Relaxed crystal structures

ZrO2 (Pbca), relaxed in r2SCAN:
{"group": "Pbca", "cell": {"a": 20.398, "b": 5.215, "c": 5.33}, "sites": [["Zr", "8c", 0.0559, 0.0421, 0.2546], ["Zr", "8c", 0.194, 0.9586, 0.5791], ["O", "8c", 0.0123, 0.7431, 0.5143], ["O", "8c", 0.1082, 0.1695, 0.5849], ["O", "8c", 0.1413, 0.8288, 0.2563], ["O", "8c", 0.2372, 0.252, 0.3333]]}
